Relaxed structures from a DFT study of Se on Al's site at the coherent twin boundary on (111) in Al (Fm-3m)

They can include metastable forms, forms that only their symmetry keeps from distorting, and reference structures, such as a clean host or a free molecule. Many lattices were held, and may come from another functional. Learned potentials proposed many of the starting structures, and made any amorphous part.

A periodic cell with the fault and a point defect at one site (191 Al and 1 Se atoms), relaxed in r2SCAN:
192
Lattice="8.4618 -4.8854 0 0 9.7708 0 0 0 36.9409" pbc="T T T"
Al 8.459 -3.256 2.248
Al 4.231 -0.817 2.248
Al 7.05 -0.813 2.249
Al 2.821 1.628 2.239
Al 5.644 1.629 2.248
Al 1.408 4.073 2.248
Al 4.233 4.073 2.248
Al 7.053 4.072 2.249
Al 2.821 6.512 2.249
Al 1.41 8.954 2.248
Al 5.641 -3.257 2.256
Al 0 6.514 2.256
Al 1.411 0.815 4.542
Al 4.23 0.815 4.542
Al 2.821 3.256 4.542
Al 7.059 -4.068 4.563
Al 5.635 -1.624 4.563
Al 8.453 -1.624 4.555
Al 7.044 0.818 4.563
Al 5.65 3.262 4.555
Al 1.411 5.692 4.563
Al 4.23 5.692 4.563
Al 0.007 8.147 4.563
Al 2.821 8.133 4.555
Al 2.821 -0.03 6.823
Al 1.384 2.458 6.823
Al 4.257 2.458 6.823
Al 7.033 -2.429 6.861
Al 0.026 0.015 6.878
Al 5.616 0.015 6.878
Al 8.441 0.009 6.861
Al 7.07 2.457 6.861
Al 2.821 4.856 6.878
Al 5.662 4.894 6.861
Al 1.413 7.305 6.861
Al 4.228 7.305 6.861
Al 5.641 -3.257 9.192
Al 8.417 -3.237 9.192
Al 4.236 -0.863 9.192
Al 7.037 -0.806 9.192
Se 2.821 1.628 9.192
Al 5.686 1.649 9.192
Al 1.37 4.1 9.192
Al 4.271 4.1 9.192
Al 7.066 4.079 9.192
Al 0 6.514 9.192
Al 2.821 6.497 9.192
Al 1.405 8.908 9.192
Al 7.033 -2.429 11.522
Al 0.026 0.015 11.505
Al 5.616 0.015 11.505
Al 8.441 0.009 11.522
Al 7.07 2.457 11.522
Al 2.821 4.856 11.505
Al 5.662 4.894 11.522
Al 1.413 7.305 11.522
Al 4.228 7.305 11.522
Al 2.821 -0.03 11.56
Al 1.384 2.458 11.56
Al 4.257 2.458 11.56
Al 7.059 -4.068 13.821
Al 5.635 -1.624 13.821
Al 8.453 -1.624 13.828
Al 1.411 0.815 13.842
Al 4.23 0.815 13.842
Al 7.044 0.818 13.821
Al 2.821 3.256 13.842
Al 5.65 3.262 13.828
Al 1.411 5.692 13.821
Al 4.23 5.692 13.821
Al 0.007 8.147 13.821
Al 2.821 8.133 13.828
Al 5.641 -3.257 16.127
Al 8.459 -3.256 16.135
Al 4.231 -0.817 16.135
Al 7.05 -0.813 16.134
Al 2.821 1.628 16.144
Al 5.644 1.629 16.135
Al 1.408 4.073 16.135
Al 4.233 4.073 16.135
Al 7.053 4.072 16.134
Al 0 6.514 16.127
Al 2.821 6.512 16.134
Al 1.41 8.954 16.135
Al 4.232 -2.443 18.439
Al 7.051 -2.443 18.439
Al 2.821 -0.003 18.438
Al 5.643 -0.001 18.436
Al 1.408 2.444 18.438
Al 4.234 2.444 18.438
Al 7.052 2.442 18.439
Al 0 4.886 18.439
Al 2.821 4.887 18.436
Al 5.641 4.886 18.439
Al 8.46 4.885 18.436
Al 1.41 7.328 18.439
Al 7.05 -4.071 20.741
Al 5.642 -1.63 20.741
Al 8.46 -1.627 20.74
Al 1.408 0.813 20.74
Al 4.233 0.813 20.74
Al 7.053 0.814 20.741
Al 2.821 3.259 20.74
Al 5.643 3.258 20.74
Al 1.409 5.701 20.741
Al 4.232 5.701 20.741
Al -0.001 8.141 20.741
Al 2.821 8.14 20.74
Al 5.641 -3.257 23.043
Al 1.41 -0.815 23.044
Al 4.231 -0.815 23.044
Al 7.051 -0.814 23.044
Al -0.001 1.629 23.044
Al 2.821 1.628 23.046
Al 5.642 1.629 23.044
Al 1.41 4.072 23.044
Al 4.231 4.072 23.044
Al 7.052 4.072 23.044
Al 0 6.514 23.043
Al 2.821 6.513 23.044
Al 4.231 -2.443 25.342
Al 7.051 -2.443 25.342
Al 2.821 0 25.344
Al 5.642 -0.001 25.343
Al 1.41 2.443 25.344
Al 4.231 2.443 25.344
Al 7.052 2.443 25.342
Al 0 4.886 25.342
Al 2.821 4.887 25.343
Al 5.642 4.886 25.342
Al 8.461 4.885 25.343
Al 1.41 7.327 25.342
Al 7.052 -4.071 27.662
Al 2.821 -1.628 27.662
Al 5.641 -1.628 27.662
Al 1.41 0.814 27.662
Al 4.231 0.814 27.662
Al 7.051 0.814 27.662
Al 0 3.257 27.662
Al 2.821 3.257 27.662
Al 5.641 3.257 27.662
Al 1.41 5.699 27.662
Al 4.231 5.699 27.662
Al 0 8.142 27.662
Al 4.231 -2.443 29.982
Al 7.051 -2.443 29.982
Al 2.821 0 29.981
Al 5.642 -0.001 29.981
Al 1.41 2.443 29.981
Al 4.231 2.443 29.981
Al 7.052 2.443 29.982
Al 0 4.886 29.982
Al 2.821 4.887 29.981
Al 5.642 4.886 29.982
Al 8.461 4.885 29.981
Al 1.41 7.327 29.982
Al 5.641 -3.257 32.281
Al 1.41 -0.815 32.28
Al 4.231 -0.815 32.28
Al 7.051 -0.814 32.28
Al -0.001 1.629 32.28
Al 2.821 1.628 32.279
Al 5.642 1.629 32.28
Al 1.41 4.072 32.28
Al 4.231 4.072 32.28
Al 7.052 4.072 32.28
Al 0 6.514 32.281
Al 2.821 6.513 32.28
Al 7.05 -4.071 34.583
Al 5.642 -1.63 34.583
Al 8.46 -1.627 34.584
Al 1.408 0.813 34.585
Al 4.233 0.813 34.585
Al 7.053 0.814 34.583
Al 2.821 3.259 34.585
Al 5.643 3.258 34.584
Al 1.409 5.701 34.583
Al 4.232 5.701 34.583
Al -0.001 8.141 34.583
Al 2.821 8.14 34.584
Al 4.232 -2.443 36.885
Al 7.051 -2.443 36.885
Al 2.821 -0.003 36.886
Al 5.643 -0.001 36.889
Al 1.408 2.444 36.886
Al 4.234 2.444 36.886
Al 7.052 2.442 36.885
Al 0 4.886 36.885
Al 2.821 4.887 36.889
Al 5.641 4.886 36.885
Al 8.46 4.885 36.889
Al 1.41 7.328 36.885

A periodic cell with the fault and a point defect at one site (191 Al and 1 Se atoms), relaxed in r2SCAN:
192
Lattice="8.4618 -4.8854 0 0 9.7708 0 0 0 36.9409" pbc="T T T"
Al 8.442 -3.245 2.221
Al 2.841 1.64 2.221
Al 1.41 8.933 2.221
Al 5.626 -3.244 2.253
Al 4.206 -0.8 2.27
Al 7.033 -0.808 2.253
Al 5.656 1.641 2.253
Al 1.41 4.043 2.27
Al 4.249 4.078 2.253
Al 7.076 4.085 2.27
Al 0.004 6.495 2.253
Al 2.817 6.495 2.253
Al 5.639 -1.627 4.567
Al 8.438 -1.594 4.567
Se 1.41 0.814 4.635
Al 4.273 0.817 4.567
Al 7.051 0.814 4.566
Al 8.444 3.219 4.567
Al 2.844 3.292 4.567
Al 5.644 3.258 4.567
Al 1.41 5.697 4.567
Al 4.231 5.7 4.566
Al 7.01 5.703 4.567
Al 2.839 8.105 4.567
Al 4.252 -2.45 6.874
Al 7.077 -2.457 6.863
Al 2.857 -0.021 6.922
Al 5.658 -0.015 6.874
Al 4.206 2.428 6.863
Al 7.03 2.435 6.874
Al 1.41 2.484 6.922
Al 0.004 4.908 6.874
Al 2.817 4.908 6.874
Al 5.624 4.871 6.874
Al 8.426 4.865 6.922
Al 1.41 7.357 6.863
Al 5.649 -3.261 9.195
Al 1.41 -0.812 9.214
Al 4.243 -0.821 9.201
Al 7.059 -0.818 9.195
Al 0.002 1.627 9.214
Al 2.819 1.627 9.214
Al 5.634 1.624 9.195
Al 1.41 4.085 9.201
Al 4.223 4.067 9.195
Al 7.039 4.064 9.201
Al 0 6.522 9.195
Al 2.821 6.522 9.195
Al 7.047 -2.44 11.522
Al 2.825 -0.003 11.532
Al 5.643 0.001 11.522
Al 8.46 0.001 11.522
Al 1.41 2.448 11.532
Al 4.235 2.445 11.522
Al 7.051 2.441 11.522
Al 2.822 4.887 11.522
Al 5.639 4.886 11.522
Al 8.457 4.883 11.532
Al 1.41 7.323 11.522
Al 4.231 7.326 11.522
Al 7.049 -4.07 13.824
Al 5.64 -1.628 13.825
Al 8.46 -1.627 13.824
Al 1.41 0.814 13.827
Al 4.233 0.815 13.824
Al 7.051 0.814 13.825
Al 2.823 3.258 13.824
Al 5.642 3.257 13.825
Al 1.41 5.699 13.825
Al 4.231 5.7 13.825
Al 0 8.14 13.824
Al 2.821 8.14 13.824
Al 8.46 -3.256 16.129
Al 4.231 -0.814 16.13
Al 7.051 -0.813 16.131
Al 2.822 1.63 16.129
Al 5.642 1.628 16.131
Al 8.461 1.628 16.131
Al 1.41 4.071 16.13
Al 4.231 4.072 16.131
Al 7.052 4.071 16.13
Al 2.821 6.513 16.131
Al 5.64 6.514 16.131
Al 1.41 8.955 16.129
Al 4.231 -2.444 18.432
Al 7.05 -2.442 18.431
Al 0.001 0 18.433
Al 2.82 0 18.433
Al 5.642 0 18.432
Al 1.41 2.442 18.433
Al 4.232 2.443 18.431
Al 7.051 2.442 18.432
Al -0.001 4.886 18.432
Al 2.821 4.886 18.432
Al 5.64 4.886 18.432
Al 1.41 7.327 18.431
Al 7.051 -4.071 20.734
Al 2.821 -1.629 20.734
Al 5.641 -1.628 20.734
Al 1.41 0.814 20.736
Al 4.231 0.815 20.734
Al 7.051 0.814 20.734
Al -0.001 3.257 20.734
Al 2.821 3.257 20.734
Al 5.641 3.257 20.734
Al 1.41 5.699 20.734
Al 4.231 5.7 20.734
Al 0 8.142 20.734
Al 5.641 -3.257 23.038
Al 8.461 -3.256 23.038
Al 4.23 -0.814 23.038
Al 7.051 -0.814 23.038
Al 2.822 1.629 23.038
Al 5.642 1.629 23.038
Al 1.41 4.071 23.038
Al 4.231 4.071 23.038
Al 7.052 4.071 23.038
Al 0 6.513 23.038
Al 2.821 6.513 23.038
Al 1.41 8.955 23.038
Al 4.231 -2.443 25.338
Al 7.05 -2.442 25.338
Al 0 0 25.336
Al 2.821 0 25.336
Al 5.642 0 25.338
Al 1.41 2.443 25.336
Al 4.232 2.443 25.338
Al 7.051 2.442 25.338
Al 0 4.886 25.338
Al 2.821 4.886 25.338
Al 5.64 4.885 25.338
Al 1.41 7.327 25.338
Al 7.052 -4.071 27.657
Al 2.82 -1.629 27.657
Al 5.64 -1.628 27.657
Al 1.41 0.814 27.655
Al 4.231 0.815 27.657
Al 7.051 0.814 27.658
Al 0 3.257 27.657
Al 2.821 3.257 27.657
Al 5.642 3.257 27.657
Al 1.41 5.699 27.657
Al 4.231 5.7 27.658
Al 0.001 8.142 27.657
Al 4.231 -2.444 29.975
Al 7.05 -2.442 29.976
Al 2.822 -0.001 29.977
Al 5.642 0 29.975
Al 1.41 2.444 29.977
Al 4.233 2.444 29.976
Al 7.051 2.442 29.975
Al -0.001 4.886 29.975
Al 2.821 4.886 29.975
Al 5.64 4.886 29.975
Al 8.46 4.885 29.977
Al 1.41 7.326 29.976
Al 5.64 -3.257 32.274
Al 8.459 -3.255 32.276
Al 4.232 -0.815 32.277
Al 7.051 -0.814 32.274
Al 2.823 1.63 32.276
Al 5.642 1.629 32.274
Al 1.41 4.073 32.277
Al 4.231 4.072 32.274
Al 7.05 4.07 32.277
Al 0 6.513 32.274
Al 2.821 6.513 32.274
Al 1.41 8.953 32.276
Al 7.048 -4.069 34.58
Al 5.638 -1.627 34.579
Al 8.459 -1.627 34.58
Al 1.41 0.814 34.571
Al 4.234 0.816 34.58
Al 7.051 0.814 34.587
Al 2.824 3.259 34.58
Al 5.644 3.259 34.579
Al 1.41 5.696 34.579
Al 4.231 5.7 34.587
Al 0 8.139 34.58
Al 2.82 8.139 34.58
Al 4.226 -2.439 36.889
Al 7.046 -2.439 36.889
Al 0 0 36.872
Al 2.82 0 36.872
Al 5.635 0.002 36.889
Al 1.41 2.443 36.872
Al 4.237 2.446 36.889
Al 7.056 2.447 36.889
Al 0.001 4.879 36.889
Al 2.819 4.879 36.889
Al 5.647 4.888 36.889
Al 1.41 7.321 36.889

A periodic cell with the fault and a point defect at one site (191 Al and 1 Se atoms), relaxed in r2SCAN:
192
Lattice="8.4618 -4.8854 0 0 9.7708 0 0 0 36.9409" pbc="T T T"
Al 8.458 -3.265 2.245
Al 4.232 -0.827 2.244
Al 7.05 -0.824 2.247
Al 2.821 1.621 2.237
Al 5.645 1.62 2.245
Al 1.409 4.063 2.247
Al 4.233 4.063 2.247
Al 7.054 4.061 2.247
Al 2.821 6.501 2.246
Al 1.409 8.944 2.244
Al 0.001 6.502 2.254
Al 5.641 6.502 2.254
Al 1.411 0.801 4.537
Al 4.231 0.801 4.537
Al 2.821 3.242 4.542
Al 2.821 8.115 4.548
Al 5.634 -1.64 4.561
Al 8.454 -1.641 4.554
Al 7.045 0.801 4.561
Al 5.65 3.244 4.554
Al 1.412 5.675 4.562
Al 4.23 5.675 4.562
Al 7.059 5.686 4.561
Al 0.008 8.131 4.561
Al 2.821 -0.046 6.809
Al 1.385 2.44 6.825
Al 4.256 2.44 6.825
Al 7.031 -2.449 6.861
Al 0.023 -0.006 6.873
Al 5.619 -0.006 6.873
Al 8.443 -0.012 6.858
Al 7.073 2.436 6.861
Al 2.821 4.835 6.882
Al 5.661 4.874 6.858
Al 1.416 7.29 6.86
Al 4.226 7.29 6.86
Al 8.422 -3.254 9.192
Al 4.255 -0.909 9.192
Al 7.036 -0.828 9.192
Se 2.821 1.423 9.192
Al 5.681 1.632 9.192
Al 8.46 1.587 9.192
Al 1.382 4.06 9.192
Al 4.26 4.06 9.192
Al 7.068 4.057 9.192
Al 2.821 6.478 9.192
Al 5.644 6.472 9.192
Al 1.387 8.862 9.192
Al 7.031 -2.449 11.522
Al 0.023 -0.006 11.51
Al 5.619 -0.006 11.51
Al 8.443 -0.012 11.525
Al 7.073 2.436 11.522
Al 2.821 4.835 11.501
Al 5.661 4.874 11.525
Al 1.416 7.29 11.523
Al 4.226 7.29 11.523
Al 2.821 -0.046 11.574
Al 1.385 2.44 11.559
Al 4.256 2.44 11.559
Al 5.634 -1.64 13.822
Al 8.454 -1.641 13.829
Al 1.411 0.801 13.846
Al 4.231 0.801 13.846
Al 7.045 0.801 13.822
Al 2.821 3.242 13.842
Al 5.65 3.244 13.829
Al 1.412 5.675 13.822
Al 4.23 5.675 13.822
Al 7.059 5.686 13.822
Al 0.008 8.131 13.822
Al 2.821 8.115 13.836
Al 8.458 -3.265 16.138
Al 4.232 -0.827 16.14
Al 7.05 -0.824 16.136
Al 2.821 1.621 16.146
Al 5.645 1.62 16.138
Al 1.409 4.063 16.136
Al 4.233 4.063 16.136
Al 7.054 4.061 16.136
Al 0.001 6.502 16.129
Al 2.821 6.501 16.137
Al 5.641 6.502 16.129
Al 1.409 8.944 16.14
Al 7.051 -2.449 18.442
Al 2.821 -0.008 18.44
Al 5.643 -0.007 18.439
Al 1.408 2.439 18.44
Al 4.234 2.439 18.44
Al 7.052 2.436 18.442
Al 0.001 4.88 18.441
Al 2.821 4.88 18.438
Al 5.641 4.88 18.441
Al 8.46 4.878 18.439
Al 1.41 7.321 18.442
Al 4.232 7.321 18.442
Al 5.642 -1.631 20.743
Al 8.46 -1.629 20.742
Al 1.408 0.812 20.741
Al 4.233 0.812 20.741
Al 7.054 0.813 20.744
Al 2.821 3.257 20.742
Al 5.643 3.257 20.742
Al 1.41 5.7 20.743
Al 4.232 5.7 20.743
Al 7.05 5.698 20.744
Al -0.001 8.14 20.743
Al 2.821 8.138 20.742
Al 5.642 -3.255 23.044
Al 1.41 -0.813 23.045
Al 4.232 -0.813 23.045
Al 7.051 -0.812 23.046
Al -0.001 1.631 23.045
Al 2.821 1.63 23.048
Al 5.642 1.631 23.045
Al 1.41 4.074 23.046
Al 4.232 4.074 23.046
Al 7.052 4.074 23.046
Al 0 6.516 23.044
Al 2.821 6.514 23.045
Al 8.461 -4.881 25.343
Al 4.232 -2.439 25.342
Al 7.051 -2.438 25.342
Al 2.821 0.005 25.344
Al 5.643 0.004 25.343
Al 1.411 2.447 25.344
Al 4.231 2.447 25.344
Al 7.052 2.448 25.342
Al 0 4.89 25.343
Al 2.821 4.891 25.343
Al 5.642 4.89 25.343
Al 1.41 7.332 25.342
Al 7.052 -4.065 27.662
Al 2.821 -1.623 27.662
Al 5.641 -1.623 27.662
Al 1.41 0.821 27.662
Al 4.232 0.821 27.662
Al 7.052 0.82 27.662
Al 0 3.262 27.662
Al 2.821 3.263 27.662
Al 5.641 3.262 27.662
Al 1.41 5.705 27.662
Al 4.231 5.705 27.662
Al 0.001 8.148 27.662
Al 8.461 -4.881 29.981
Al 4.232 -2.439 29.982
Al 7.051 -2.438 29.982
Al 2.821 0.005 29.98
Al 5.643 0.004 29.981
Al 1.411 2.447 29.98
Al 4.231 2.447 29.98
Al 7.052 2.448 29.982
Al 0 4.89 29.981
Al 2.821 4.891 29.981
Al 5.642 4.89 29.981
Al 1.41 7.332 29.982
Al 5.642 -3.255 32.28
Al 1.41 -0.813 32.279
Al 4.232 -0.813 32.279
Al 7.051 -0.812 32.279
Al -0.001 1.631 32.279
Al 2.821 1.63 32.277
Al 5.642 1.631 32.279
Al 1.41 4.074 32.279
Al 4.232 4.074 32.279
Al 7.052 4.074 32.279
Al 0 6.516 32.28
Al 2.821 6.514 32.279
Al 5.642 -1.631 34.581
Al 8.46 -1.629 34.582
Al 1.408 0.812 34.583
Al 4.233 0.812 34.583
Al 7.054 0.813 34.581
Al 2.821 3.257 34.582
Al 5.643 3.257 34.582
Al 1.41 5.7 34.581
Al 4.232 5.7 34.581
Al 7.05 5.698 34.581
Al -0.001 8.14 34.581
Al 2.821 8.138 34.582
Al 7.051 -2.449 36.882
Al 2.821 -0.008 36.884
Al 5.643 -0.007 36.886
Al 1.408 2.439 36.884
Al 4.234 2.439 36.884
Al 7.052 2.436 36.882
Al 0.001 4.88 36.883
Al 2.821 4.88 36.886
Al 5.641 4.88 36.883
Al 8.46 4.878 36.886
Al 1.41 7.321 36.882
Al 4.232 7.321 36.882

A periodic cell with the fault and a point defect at one site (191 Al and 1 Se atoms), relaxed in r2SCAN:
192
Lattice="8.4618 -4.8854 0 0 9.7708 0 0 0 36.9409" pbc="T T T"
Al 0.006 1.618 2.247
Al 2.841 1.63 2.241
Al 7.06 4.065 2.246
Al 0.005 6.489 2.239
Al 5.631 6.516 2.24
Al 1.413 8.952 2.246
Al 4.228 -0.816 2.256
Al 7.057 -0.831 2.256
Al 5.655 1.626 2.256
Al 1.416 4.054 2.256
Al 4.244 4.069 2.255
Al 2.817 6.511 2.255
Al 1.464 0.835 4.506
Al 7.008 5.72 4.502
Al 0.006 8.078 4.501
Al 5.629 -1.63 4.562
Al 4.251 0.819 4.562
Al 7.06 0.789 4.562
Al 0.005 3.227 4.571
Al 2.844 3.257 4.562
Al 5.665 3.26 4.57
Al 1.412 5.674 4.562
Al 4.222 5.704 4.562
Al 2.807 8.145 4.57
Se 8.448 4.863 6.648
Al 7.044 -2.408 6.875
Al 2.863 -0.017 6.873
Al 5.643 -0.008 6.868
Al 4.228 2.432 6.871
Al 7.024 2.401 6.874
Al 1.425 2.474 6.873
Al 0.003 4.886 6.871
Al 2.823 4.877 6.868
Al 5.6 4.868 6.874
Al 1.447 7.288 6.875
Al 4.242 7.317 6.871
Al 4.249 -0.835 9.2
Al 7.059 -0.8 9.2
Al 0.003 1.636 9.21
Al 2.798 1.607 9.179
Al 5.624 1.615 9.2
Al 1.409 4.085 9.2
Al 4.218 4.051 9.201
Al 7.043 4.058 9.213
Al 0.003 6.536 9.18
Al 2.844 6.5 9.201
Al 5.669 6.493 9.18
Al 1.425 8.943 9.21
Al 7.055 -2.446 11.514
Al 2.826 -0.007 11.513
Al 5.644 -0.006 11.524
Al 1.413 2.439 11.513
Al 4.225 2.432 11.52
Al 7.052 2.436 11.514
Al 0.003 4.89 11.52
Al 2.824 4.879 11.524
Al 5.642 4.878 11.514
Al 1.416 7.321 11.514
Al 4.243 7.318 11.52
Al 0.003 9.765 11.525
Al 5.644 -1.634 13.825
Al 1.416 0.81 13.821
Al 4.235 0.809 13.825
Al 7.055 0.808 13.825
Al 0.003 3.253 13.815
Al 2.825 3.251 13.825
Al 5.643 3.25 13.815
Al 1.413 5.693 13.825
Al 4.233 5.695 13.825
Al 7.052 5.696 13.822
Al 0.003 8.134 13.821
Al 2.825 8.136 13.815
Al 4.235 -0.82 16.127
Al 7.056 -0.818 16.127
Al 0.003 1.626 16.122
Al 2.826 1.624 16.127
Al 5.643 1.623 16.127
Al 1.413 4.067 16.127
Al 4.234 4.065 16.127
Al 7.052 4.065 16.122
Al 0.003 6.507 16.127
Al 2.825 6.509 16.127
Al 5.643 6.51 16.127
Al 1.416 8.95 16.122
Al 7.055 -2.448 18.431
Al 2.824 -0.005 18.431
Al 5.645 -0.005 18.431
Al 1.414 2.438 18.431
Al 4.235 2.438 18.431
Al 7.055 2.437 18.431
Al 0.004 4.88 18.431
Al 2.824 4.88 18.431
Al 5.645 4.881 18.431
Al 1.414 7.323 18.431
Al 4.234 7.324 18.431
Al 0.004 9.766 18.426
Al 5.645 -1.633 20.731
Al 1.413 0.809 20.733
Al 4.235 0.809 20.731
Al 7.055 0.809 20.731
Al 0.004 3.252 20.733
Al 2.824 3.252 20.731
Al 5.645 3.252 20.733
Al 1.414 5.695 20.731
Al 4.235 5.695 20.731
Al 7.057 5.694 20.733
Al 0.004 8.139 20.733
Al 2.825 8.137 20.733
Al 4.236 -0.819 23.037
Al 7.056 -0.818 23.037
Al 0.004 1.624 23.039
Al 2.825 1.624 23.036
Al 5.644 1.624 23.037
Al 1.414 4.067 23.037
Al 4.234 4.066 23.037
Al 7.056 4.067 23.039
Al 0.004 6.509 23.036
Al 2.825 6.509 23.037
Al 5.645 6.51 23.036
Al 1.415 8.952 23.039
Al 7.055 -2.448 25.337
Al 2.824 -0.003 25.337
Al 5.645 -0.004 25.336
Al 1.415 2.438 25.337
Al 4.235 2.438 25.337
Al 7.057 2.438 25.337
Al 0.004 4.882 25.337
Al 2.825 4.881 25.336
Al 5.646 4.882 25.337
Al 1.413 7.324 25.337
Al 4.235 7.324 25.337
Al 0.004 9.767 25.336
Al 5.646 -1.633 27.657
Al 1.415 0.81 27.656
Al 4.236 0.81 27.657
Al 7.056 0.809 27.657
Al 0.005 3.254 27.656
Al 2.825 3.253 27.657
Al 5.645 3.252 27.656
Al 1.415 5.695 27.657
Al 4.235 5.695 27.657
Al 7.056 5.695 27.656
Al 0.005 8.138 27.656
Al 2.826 8.137 27.656
Al 7.056 -2.447 29.977
Al 2.826 -0.005 29.977
Al 5.646 -0.005 29.978
Al 1.416 2.438 29.977
Al 4.236 2.438 29.977
Al 7.056 2.437 29.977
Al 0.005 4.88 29.977
Al 2.825 4.881 29.978
Al 5.646 4.881 29.977
Al 1.415 7.323 29.977
Al 4.235 7.324 29.977
Al 0.005 9.766 29.977
Al 4.237 -0.82 32.275
Al 7.056 -0.818 32.275
Al 0.005 1.625 32.277
Al 2.826 1.624 32.276
Al 5.645 1.622 32.275
Al 1.416 4.067 32.275
Al 4.235 4.066 32.275
Al 7.055 4.065 32.277
Al 0.005 6.508 32.276
Al 2.826 6.508 32.275
Al 5.646 6.509 32.276
Al 1.417 8.951 32.277
Al 5.646 -1.634 34.581
Al 1.417 0.81 34.582
Al 4.236 0.809 34.581
Al 7.056 0.809 34.581
Al 0.005 3.253 34.582
Al 2.825 3.252 34.581
Al 5.645 3.251 34.582
Al 1.415 5.694 34.581
Al 4.236 5.694 34.581
Al 7.054 5.696 34.582
Al 0.005 8.135 34.582
Al 2.826 8.136 34.582
Al 7.056 -2.446 36.882
Al 2.829 -0.006 36.882
Al 5.647 -0.006 36.89
Al 1.417 2.439 36.882
Al 4.241 2.439 36.881
Al 7.055 2.434 36.882
Al 0.005 4.873 36.881
Al 2.826 4.879 36.89
Al 5.644 4.879 36.882
Al 1.418 7.32 36.882
Al 4.231 7.325 36.881
Al 0.006 9.765 36.882
